Relaxed structures: Fm-3m NaH(100) on Pmn21 Cu2MgSiSe4(110)

6 cells of NaH(100) on 1 of Cu2MgSiSe4(110), with [011] along [001]; the film is strained by +3.1% and −3.5% in the plane and +0.0% along its normal. The learned potential PET-MAD placed the film on the substrate, for up to three pairs of terminations. DFT then relaxed up to 6 Å on each side of the interface, with the rest of the substrate held and the rest of the film rigid, and the same atoms of each slab alone.

The interface (20 Cu, 48 H, 10 Mg, 48 Na, 40 Se and 10 Si atoms), relaxed in r2SCAN+rVV10:
176
Lattice="6.4949 0 0 0 10.4114 0 0 0 57.6" pbc="T T F"
Se 3.87 6.82 6.995
Se 0.899 9.459 7.566
Mg 6.12 7.321 8.019
Se 3.951 3.351 8.146
Cu 3.121 8.767 8.05
Se 0.945 5.288 8.746
Si 3.256 5.425 8.693
Cu 6.098 3.316 8.952
Se 4.296 10.219 9.475
Si 0.104 10.106 9.586
Se 0.978 1.758 9.994
Cu 3.428 2.023 10.024
Se 4.073 6.179 10.747
Cu 6.489 6.363 10.69
Se 0.73 8.609 11.228
Mg 3.321 8.623 11.244
Mg 0.078 2.631 12.219
Se 3.992 2.596 12.261
Cu 3.244 4.853 12.626
Se 0.858 5.069 12.63
Cu 6.491 9.427 13.366
Se 4.105 9.465 13.579
Si 3.304 1.177 13.922
Se 1.01 1.092 14.021
Se 4.258 5.825 14.575
Si 0.057 5.74 14.674
Se 0.858 7.864 15.018
Cu 3.244 7.901 15.23
Se 4.105 1.848 15.966
Cu 6.491 2.063 15.97
Se 0.745 4.321 16.335
Mg 3.325 4.285 16.377
Se 3.992 8.615 17.403
Mg 0.078 8.65 17.361
Cu 3.244 0.461 17.768
Se 0.858 0.676 17.772
Cu 6.491 5.034 18.508
Se 4.105 5.072 18.721
Si 3.304 7.195 19.064
Se 1.01 7.111 19.163
Se 4.258 1.432 19.717
Si 0.057 1.347 19.816
Se 0.858 3.471 20.16
Cu 3.244 3.509 20.372
Se 4.105 7.866 21.108
Cu 6.491 8.082 21.112
Se 0.745 10.339 21.477
Mg 3.325 10.304 21.519
Se 3.992 4.222 22.545
Mg 0.078 4.258 22.503
Cu 3.244 6.479 22.91
Se 0.858 6.695 22.914
Cu 6.491 0.641 23.65
Se 4.105 0.679 23.862
Si 3.304 2.803 24.206
Se 1.01 2.718 24.305
Se 4.258 7.451 24.859
Si 0.057 7.366 24.958
Se 0.858 9.489 25.301
Cu 3.244 9.527 25.514
Se 4.105 3.474 26.25
Cu 6.491 3.689 26.254
Se 0.735 5.944 26.625
Mg 3.301 5.891 26.606
Mg 0.064 10.188 27.686
Se 3.962 10.25 27.694
Se 0.85 2.252 27.946
Cu 3.232 2.117 28.074
Cu 0.115 6.62 28.845
Se 4.189 6.711 28.888
Si 3.306 8.781 29.33
Se 1.007 8.719 29.582
Si 0.105 2.974 29.975
Se 4.279 3.071 30.019
Cu 2.998 5.037 29.977
Se 0.772 5.059 30.569
Se 4.093 9.287 31.4
Mg 3.285 1.327 31.536
Se 0.708 1.519 31.59
Cu 0.039 9.511 31.715
H 0.322 9.064 33.237
H 3.54 1.83 33.364
Na 1.904 7.258 33.589
Na 1.684 3.872 33.665
Na 5.045 7.25 33.706
Na 5.138 3.848 33.793
H 3.442 5.479 33.852
H 0.186 5.632 34.032
Na 1.826 0.294 34.141
Na 5.155 0.354 34.092
H 3.485 9.044 34.277
H 0.154 2.104 34.405
Na 0.208 5.562 36.324
Na 3.437 5.562 36.296
H 1.828 0.33 36.436
H 5.081 0.328 36.442
H 1.867 3.81 36.399
H 5.023 3.823 36.4
H 1.802 7.308 36.404
H 5.103 7.3 36.391
Na 3.459 8.958 36.444
Na 3.457 2.119 36.497
Na 0.204 2.151 36.499
Na 0.204 8.963 36.535
Na 1.826 0.347 38.821
Na 5.073 0.347 38.821
H 0.202 2.082 38.821
H 3.449 2.082 38.821
Na 1.826 3.817 38.821
Na 5.073 3.817 38.821
H 0.202 5.552 38.821
H 3.449 5.552 38.821
Na 1.826 7.288 38.821
Na 5.073 7.288 38.821
H 0.202 9.023 38.821
H 3.449 9.023 38.821
H 1.826 0.347 41.201
H 5.073 0.347 41.201
Na 0.202 2.082 41.201
Na 3.449 2.082 41.201
H 1.826 3.817 41.201
H 5.073 3.817 41.201
Na 0.202 5.552 41.201
Na 3.449 5.552 41.201
H 1.826 7.288 41.201
H 5.073 7.288 41.201
Na 0.202 9.023 41.201
Na 3.449 9.023 41.201
Na 1.826 0.347 43.581
Na 5.073 0.347 43.581
H 0.202 2.082 43.581
H 3.449 2.082 43.581
Na 1.826 3.817 43.581
Na 5.073 3.817 43.581
H 0.202 5.552 43.581
H 3.449 5.552 43.581
Na 1.826 7.288 43.581
Na 5.073 7.288 43.581
H 0.202 9.023 43.581
H 3.449 9.023 43.581
H 1.826 0.347 45.96
H 5.073 0.347 45.96
Na 0.202 2.082 45.96
Na 3.449 2.082 45.96
H 1.826 3.817 45.96
H 5.073 3.817 45.96
Na 0.202 5.552 45.96
Na 3.449 5.552 45.96
H 1.826 7.288 45.96
H 5.073 7.288 45.96
Na 0.202 9.023 45.96
Na 3.449 9.023 45.96
Na 1.836 0.353 48.332
Na 5.083 0.353 48.332
H 0.206 2.089 48.326
H 3.453 2.089 48.326
Na 1.836 3.824 48.332
Na 5.083 3.824 48.332
H 0.206 5.559 48.326
H 3.453 5.559 48.326
Na 1.836 7.294 48.332
Na 5.083 7.294 48.332
H 0.206 9.03 48.326
H 3.453 9.03 48.326
H 1.823 0.351 50.718
H 5.07 0.351 50.718
Na 0.204 2.083 50.698
Na 3.452 2.083 50.698
H 1.823 3.822 50.718
H 5.07 3.822 50.718
Na 0.204 5.553 50.698
Na 3.452 5.553 50.698
H 1.823 7.293 50.718
H 5.07 7.293 50.718
Na 0.204 9.023 50.698
Na 3.452 9.023 50.698

The strained slab of Fm-3m NaH(100) alone (48 H and 48 Na atoms), relaxed in r2SCAN+rVV10:
96
Lattice="6.4949 0 0 0 10.4114 0 0 0 30.24" pbc="T T F"
Na 1.822 0.344 6.822
Na 5.072 0.345 6.815
H 0.192 2.09 6.801
H 3.437 2.089 6.814
Na 1.82 3.819 6.818
Na 5.069 3.819 6.818
H 0.192 5.56 6.813
H 3.438 5.554 6.808
Na 1.819 7.287 6.819
Na 5.066 7.285 6.82
H 0.193 9.027 6.795
H 3.441 9.023 6.803
H 5.061 0.349 9.188
H 1.814 0.35 9.186
Na 0.192 2.081 9.184
Na 3.44 2.081 9.187
H 1.813 3.815 9.188
H 5.061 3.818 9.19
Na 0.192 5.551 9.193
Na 3.438 5.551 9.19
H 1.812 7.295 9.192
H 5.061 7.295 9.192
Na 0.191 9.018 9.193
Na 3.44 9.021 9.186
Na 1.812 0.346 11.547
Na 5.06 0.346 11.547
H 0.189 2.082 11.547
H 3.436 2.082 11.547
Na 1.812 3.817 11.547
Na 5.06 3.817 11.547
H 0.189 5.552 11.547
H 3.436 5.552 11.547
Na 1.812 7.287 11.547
Na 5.06 7.287 11.547
H 0.189 9.023 11.547
H 3.436 9.023 11.547
H 1.812 0.346 13.927
H 5.06 0.346 13.927
Na 0.189 2.082 13.927
Na 3.436 2.082 13.927
H 1.812 3.817 13.927
H 5.06 3.817 13.927
Na 0.189 5.552 13.927
Na 3.436 5.552 13.927
H 1.812 7.287 13.927
H 5.06 7.287 13.927
Na 0.189 9.023 13.927
Na 3.436 9.023 13.927
Na 1.812 0.346 16.307
Na 5.06 0.346 16.307
H 0.189 2.082 16.307
H 3.436 2.082 16.307
Na 1.812 3.817 16.307
Na 5.06 3.817 16.307
H 0.189 5.552 16.307
H 3.436 5.552 16.307
Na 1.812 7.287 16.307
Na 5.06 7.287 16.307
H 0.189 9.023 16.307
H 3.436 9.023 16.307
H 1.812 0.346 18.687
H 5.06 0.346 18.687
Na 0.189 2.082 18.687
Na 3.436 2.082 18.687
H 1.812 3.817 18.687
H 5.06 3.817 18.687
Na 0.189 5.552 18.687
Na 3.436 5.552 18.687
H 1.812 7.287 18.687
H 5.06 7.287 18.687
Na 0.189 9.023 18.687
Na 3.436 9.023 18.687
Na 1.822 0.353 21.058
Na 5.07 0.353 21.058
H 0.192 2.088 21.052
H 3.44 2.088 21.052
Na 1.822 3.823 21.058
Na 5.07 3.823 21.058
H 0.192 5.559 21.052
H 3.44 5.559 21.052
Na 1.822 7.294 21.058
Na 5.07 7.294 21.058
H 0.192 9.029 21.052
H 3.44 9.029 21.052
H 1.809 0.351 23.445
H 5.057 0.351 23.445
Na 0.191 2.082 23.424
Na 3.438 2.082 23.424
H 1.809 3.822 23.445
H 5.057 3.822 23.445
Na 0.191 5.553 23.424
Na 3.438 5.553 23.424
H 1.809 7.292 23.445
H 5.057 7.292 23.445
Na 0.191 9.023 23.424
Na 3.438 9.023 23.424
